Relaxed crystal structures

Cs6CdCl8 (Fm-3m), relaxed in r2SCAN+rVV10:
{"group": "Fm-3m", "cell": {"a": 13.566}, "sites": [["Cs", "24d", 0, 0.25, 0.25], ["Cd", "4a", 0, 0, 0], ["Cl", "8c", 0.25, 0.25, 0.25], ["Cl", "24e", 0.1978, 0, 0]]}

Cs3ICl2 (P4/mmm), relaxed in r2SCAN+rVV10:
{"group": "P4/mmm", "cell": {"a": 4.227, "c": 12.793}, "sites": [["I", "1a", 0, 0, 0], ["Cs", "2h", 0.5, 0.5, 0.188], ["Cl", "2g", 0, 0, 0.343], ["Cs", "1d", 0.5, 0.5, 0.5]]}

Cs4ICl3 (P4/mmm), relaxed in r2SCAN+rVV10:
{"group": "P4/mmm", "cell": {"a": 8.425, "c": 4.209}, "sites": [["I", "1a", 0, 0, 0], ["Cl", "2f", 0, 0.5, 0], ["Cl", "1c", 0.5, 0.5, 0], ["Cs", "4k", 0.2619, 0.2619, 0.5]]}

CdCl2 (R-3m), relaxed in r2SCAN+rVV10:
{"group": "R-3m", "cell": {"a": 3.833, "c": 17.449}, "sites": [["Cd", "3a", 0, 0, 0], ["Cl", "6c", 0, 0, 0.2511]]}

CdCl2 (R-3m), relaxed in r2SCAN0:
{"group": "R-3m", "cell": {"a": 3.855, "c": 18.344}, "sites": [["Cd", "3a", 0, 0, 0], ["Cl", "6c", 0, 0, 0.2561]]}

Sr4CdCl10 (I4/m), relaxed in r2SCAN+rVV10:
{"group": "I4/m", "cell": {"a": 10.838, "c": 6.863}, "sites": [["Cd", "2a", 0, 0, 0], ["Sr", "8h", 0.2023, 0.3996, 0], ["Cl", "16i", 0.0976, 0.1931, 0.2411], ["Cl", "4d", 0, 0.5, 0.25]]}

Cs6ICl5 (P4/mmm), relaxed in r2SCAN+rVV10:
{"group": "P4/mmm", "cell": {"a": 4.155, "c": 25.06}, "sites": [["I", "1a", 0, 0, 0], ["Cs", "2h", 0.5, 0.5, 0.0971], ["Cl", "2g", 0, 0, 0.177], ["Cs", "2h", 0.5, 0.5, 0.2577], ["Cl", "2g", 0, 0, 0.3385], ["Cs", "2h", 0.5, 0.5, 0.4192], ["Cl", "1b", 0, 0, 0.5]]}

Cs3TlCl4 (P4/mmm), relaxed in r2SCAN+rVV10:
{"group": "P4/mmm", "cell": {"a": 8.031, "c": 4.01}, "sites": [["Tl", "1a", 0, 0, 0], ["Cs", "2f", 0, 0.5, 0], ["Cs", "1c", 0.5, 0.5, 0], ["Cl", "4k", 0.2423, 0.2423, 0.5]]}

Cs10ICl9 (P4/mmm), relaxed in r2SCAN+rVV10:
{"group": "P4/mmm", "cell": {"a": 4.127, "c": 41.405}, "sites": [["I", "1a", 0, 0, 0], ["Cs", "2h", 0.5, 0.5, 0.0591], ["Cl", "2g", 0, 0, 0.1076], ["Cs", "2h", 0.5, 0.5, 0.1567], ["Cl", "2g", 0, 0, 0.2057], ["Cs", "2h", 0.5, 0.5, 0.2548], ["Cl", "2g", 0, 0, 0.3038], ["Cs", "2h", 0.5, 0.5, 0.3529], ["Cl", "2g", 0, 0, 0.4019], ["Cs", "2h", 0.5, 0.5, 0.451], ["Cl", "1b", 0, 0, 0.5]]}

Cs10ICl9 (P4/mmm), relaxed in r2SCAN+rVV10:
{"group": "P4/mmm", "cell": {"a": 4.127, "c": 82.832}, "sites": [["Cs", "1c", 0.5, 0.5, 0], ["I", "2g", 0, 0, 0.0294], ["Cs", "2h", 0.5, 0.5, 0.0589], ["Cl", "2g", 0, 0, 0.0832], ["Cs", "2h", 0.5, 0.5, 0.1077], ["Cl", "2g", 0, 0, 0.1322], ["Cs", "2h", 0.5, 0.5, 0.1567], ["Cl", "2g", 0, 0, 0.1812], ["Cs", "2h", 0.5, 0.5, 0.2058], ["Cl", "2g", 0, 0, 0.2303], ["Cs", "2h", 0.5, 0.5, 0.2548], ["Cl", "2g", 0, 0, 0.2793], ["Cs", "2h", 0.5, 0.5, 0.3038], ["Cl", "2g", 0, 0, 0.3284], ["Cs", "2h", 0.5, 0.5, 0.3529], ["Cl", "2g", 0, 0, 0.3774], ["Cs", "2h", 0.5, 0.5, 0.4019], ["Cl", "2g", 0, 0, 0.4264], ["Cs", "2h", 0.5, 0.5, 0.451], ["Cl", "2g", 0, 0, 0.4755], ["Cs", "1d", 0.5, 0.5, 0.5]]}
